Relaxed surfaces of NbN (P-62m)

Miller indices refer to the conventional cell with roughly a = 5.2 Å, c = 2.9 Å. A slab's termination, or an adsorbate's site, needn't be the most stable one. Unless it was free, the lattice is the bulk crystal's, which may come from another functional.

A (10-11) slab (15 N and 15 Nb atoms), relaxed in r2SCAN:
30
Lattice="5.2247 0 0 2.6123 5.379 0 0 0 26.4789" pbc="T T F"
N 4.268 3.165 7.518
Nb 5.168 4.829 8.044
N 1.996 1.554 8.343
Nb 5.225 1.636 8.359
Nb 2.61 3.56 8.728
N 4.216 0.114 9.302
N 4.211 4.621 9.859
Nb 2.61 1.091 10.383
N 2.05 3.147 10.79
Nb 5.239 3.141 10.796
Nb 2.608 5.197 11.186
N 4.207 1.657 11.751
N 1.591 0.819 12.287
Nb 2.614 2.662 12.83
Nb 5.231 4.719 13.239
N 7.265 4.719 13.239
Nb 5.226 1.397 13.649
N 4.203 3.24 14.192
N 1.594 2.402 14.728
Nb 2.608 4.241 15.293
Nb 2.626 0.918 15.683
N 4.662 0.912 15.688
Nb 5.222 2.968 16.096
N 4.211 4.817 16.619
N 6.828 3.945 17.176
Nb 5.222 0.499 17.751
Nb 2.613 2.423 18.12
N 4.608 2.505 18.136
Nb 5.168 4.609 18.435
N 1.656 0.894 18.961

A (11-20) slab (15 N and 15 Nb atoms), relaxed in r2SCAN with the first 11 atoms held:
30
Lattice="2.9088 0 0 0 9.0494 0 0 0 26.2498" pbc="T T F"
Nb 0 0 11.023
Nb 1.454 3.016 11.023
Nb 1.454 6.033 11.023
N 0 2.757 12.615
N 0 6.292 12.615
N 0 0 13.064
Nb 1.454 1.508 13.635
Nb 0 4.525 13.635
Nb 1.454 7.541 13.635
N 0 1.768 15.227
N 0 7.282 15.227
N 0 2.775 7.529
N 0 6.274 7.529
N 0 0 7.897
Nb 1.454 1.54 8.352
Nb 0 4.525 8.393
Nb 1.454 7.509 8.352
N 0 1.767 10.028
N 0 7.283 10.028
N 0 4.525 10.457
N 0 4.525 15.652
Nb 1.454 3.033 16.224
Nb 1.454 6.017 16.224
Nb 0 0 16.315
N 0 2.838 17.811
N 0 6.212 17.811
N 0 0 18.679
Nb 1.454 1.513 18.683
Nb 1.454 7.536 18.683
Nb 0 4.525 18.888

A (11-22) slab (27 N and 27 Nb atoms), relaxed in r2SCAN with the first 24 atoms held:
54
Lattice="5.9798 0 0 0 9.0494 0 0 0 26.4351" pbc="T T F"
N 3.722 1.768 11.202
N 3.722 7.282 11.202
N 3.329 4.525 11.421
Nb 2.83 0 11.699
Nb 5.82 1.508 11.699
Nb 5.82 7.541 11.699
N 1.439 2.757 12.473
N 1.439 6.292 12.473
N 1.047 0 12.691
Nb 3.537 3.016 12.969
Nb 0.547 4.525 12.969
Nb 3.537 6.033 12.969
N 5.136 1.768 13.744
N 5.136 7.282 13.744
N 4.744 4.525 13.962
Nb 4.245 0 14.24
Nb 1.255 1.508 14.24
Nb 1.255 7.541 14.24
N 2.854 2.757 15.014
N 2.854 6.292 15.014
N 2.462 0 15.233
Nb 4.952 3.016 15.511
Nb 1.962 4.525 15.511
Nb 4.952 6.033 15.511
N 4.75 2.843 7.51
N 4.75 6.207 7.51
Nb 3.804 4.525 7.918
Nb 0.666 3.042 8.018
Nb 0.666 6.008 8.018
N 2.285 1.757 8.652
N 2.285 7.292 8.652
N 2.006 4.525 8.928
Nb 4.351 1.558 9.116
Nb 4.351 7.492 9.116
Nb 1.423 0 9.154
N 0.031 2.767 9.961
N 0.031 6.283 9.961
N 5.6 0 10.117
Nb 2.134 3.004 10.439
Nb 5.128 4.525 10.449
Nb 2.134 6.045 10.439
N 0.546 1.745 16.276
N 0.546 7.304 16.276
N 0.187 4.525 16.46
Nb 5.56 0 16.756
Nb 2.728 1.532 16.804
Nb 2.728 7.517 16.804
N 3.816 0 17.623
N 4.275 2.809 17.567
N 4.275 6.24 17.567
Nb 0.42 3.108 17.959
Nb 3.318 4.525 18.017
Nb 0.42 5.942 17.959
N 1.491 4.525 18.891

A (11-21) slab (18 N and 18 Nb atoms), relaxed in r2SCAN with the first 12 atoms held:
36
Lattice="5.9798 0 0 -0.8675 5.9166 0 0 0 25.4697" pbc="T T F"
Nb 2.122 0.149 11.277
Nb -0.16 2.122 11.277
N 4.221 0.668 11.49
N 0.048 4.273 11.49
N 1.938 2.243 11.824
Nb 4.245 4.913 12.249
Nb 3.537 1.787 13.221
Nb 1.255 3.759 13.221
N 5.636 2.305 13.433
N 1.463 5.91 13.433
N 3.353 3.881 13.767
Nb 0.547 0.634 14.193
N 3.239 1.024 7.557
Nb 4.374 2.807 7.553
N 0.543 3.353 7.557
Nb 2.143 4.735 7.553
N 4.159 4.814 7.98
Nb 1.463 1.693 8.312
Nb 4.414 0.476 9.322
Nb -0.169 4.436 9.322
N 4.622 2.625 9.567
N 1.927 4.954 9.567
N 0.549 0.635 9.831
Nb 2.819 3.263 10.291
Nb 4.953 3.435 15.18
Nb 2.68 5.399 15.18
N 3.711 1.635 15.37
N 1.079 3.909 15.37
N 4.774 5.525 15.681
Nb 1.957 2.265 16.249
Nb 5.01 1.162 17.036
Nb 0.423 5.125 17.036
N 5.113 3.307 17.306
N 2.53 5.539 17.306
N 0.975 1.128 17.6
Nb 3.356 3.883 17.949
